Relaxed structures: In0.125Ga0.875As0.25Sb0.75/Al0.75Ga0.25As0.0625Sb0.9375 on InAs(001)

Each layer is strained to the substrate's lattice, and an alloy is one quasirandom cell.

Bulk Al0.75Ga0.25As0.0625Sb0.9375, strained in its (001) plane (12 Al, 1 As, 4 Ga and 15 Sb atoms), relaxed in r2SCAN+rVV10:
32
Lattice="8.6069 0 0 0 8.6069 0 0 0 12.3095" pbc="T T T"
Al 8.598 0.106 0.676
Al 8.598 4.198 0.675
Al 4.312 0.001 0.768
Al 4.312 4.303 0.768
Sb 2.126 0.017 2.273
Sb 6.479 0.01 2.291
Sb 2.128 4.287 2.269
Sb 6.478 4.292 2.287
Al 2.149 2.155 3.844
Al 2.137 6.452 3.817
Ga 6.48 6.45 3.824
Al 6.457 2.154 3.852
Sb -0.001 2.159 5.398
Sb 4.304 2.151 5.39
Sb 8.604 6.447 5.389
Sb 4.316 6.455 5.377
Ga 8.602 4.305 6.932
Al 8.604 8.606 6.934
Al 4.309 0.012 6.954
Al 4.307 4.291 6.95
Sb 2.137 0.022 8.492
Sb 6.473 0.017 8.506
Sb 2.128 4.282 8.484
Sb 6.48 4.288 8.496
Al 2.143 6.453 9.996
Ga 6.467 6.453 10.002
Al 2.04 2.154 10.09
Ga 6.547 2.156 10.077
Sb 4.311 2.154 11.531
As 8.597 2.152 11.537
Sb 4.312 6.453 11.528
Sb 8.6 6.455 11.544

A superlattice of the two layers (19 Al, 8 As, 25 Ga, 4 In and 40 Sb atoms), relaxed in r2SCAN:
96
Lattice="8.6069 0 0 0 8.6069 0 0 0 36.4935" pbc="T T T"
In 0.002 4.318 0.685
Ga 4.331 4.308 0.731
Ga 4.325 8.592 0.869
Ga 8.593 8.57 0.854
As 2.14 8.526 2.179
As 6.476 0.004 2.26
Sb 6.403 4.282 2.332
Sb 2.235 4.385 2.295
Ga 2.165 6.599 3.714
Ga 6.452 6.565 3.681
In 2.065 2.018 3.785
Ga 6.53 2.028 3.76
Sb 4.327 6.523 5.238
Sb 8.591 6.491 5.218
Sb 4.403 2.094 5.304
As 8.491 2.087 5.292
Ga 8.571 4.207 6.643
Ga 4.316 4.317 6.714
Ga 8.497 0.063 6.759
Ga 4.42 8.599 6.838
Sb 2.155 0.016 8.193
As 6.46 0.006 8.217
Sb 2.13 4.282 8.213
Sb 6.461 4.3 8.246
Ga 6.457 6.588 9.645
Ga 6.436 2.02 9.671
Ga 2.162 6.485 9.721
Ga 2.171 2.117 9.751
Sb 8.588 2.012 11.196
Sb 8.582 6.597 11.173
Sb 4.324 2.105 11.277
Sb 4.341 6.5 11.251
Ga 4.362 4.302 12.73
In 8.56 4.317 12.696
Ga 4.315 0 12.898
Ga 8.597 8.593 12.883
Sb 2.231 4.384 14.247
As 2.139 8.548 14.207
As 6.472 0.019 14.284
Sb 6.389 4.29 14.386
Ga 2.162 6.581 15.692
Ga 6.443 6.589 15.717
Ga 6.518 2.026 15.801
In 2.081 2.056 15.792
Sb 0.003 6.493 17.221
As 8.507 2.113 17.309
Sb 4.296 6.53 17.254
Sb 4.392 2.097 17.358
Al 8.579 0.086 18.744
Al 8.575 4.215 18.668
Al 4.318 4.337 18.764
Al 4.31 8.588 18.904
Sb 2.101 0.016 20.344
Sb 2.121 4.29 20.259
Sb 6.471 4.32 20.309
Sb 6.488 8.591 20.385
Al 2.13 6.435 21.849
Al 2.143 2.176 21.871
Al 6.457 2.172 21.876
Ga 6.482 6.434 21.901
Sb 4.301 2.16 23.414
Sb 8.603 2.172 23.425
Sb 0.007 6.441 23.438
Sb 4.301 6.45 23.42
Al 4.303 0.018 24.982
Al 8.605 0.007 24.962
Al 4.302 4.289 24.985
Ga 8.605 4.303 24.969
Sb 2.134 0.025 26.527
Sb 6.471 0.018 26.535
Sb 2.125 4.281 26.513
Sb 6.48 4.291 26.517
Al 2.138 6.448 28.024
Ga 6.472 6.446 28.029
Al 2.035 2.162 28.116
Ga 6.549 2.167 28.098
Sb 4.308 2.179 29.539
Sb 4.312 6.43 29.545
As 8.597 2.164 29.565
Sb 8.601 6.447 29.58
Al 4.312 0.006 31.032
Al 8.6 0.112 30.996
Al 8.601 4.194 31.038
Al 4.311 4.298 31.128
Sb 2.157 0.019 32.548
Sb 6.452 0.028 32.562
Sb 2.132 4.28 32.648
Sb 6.477 4.28 32.657
Al 2.165 6.498 34.135
Ga 6.457 6.5 34.113
Al 2.178 2.102 34.177
Al 6.438 2.108 34.196
Sb 8.593 6.581 35.624
Sb 0.011 2.007 35.683
Sb 4.335 6.485 35.712
Sb 4.302 2.112 35.773
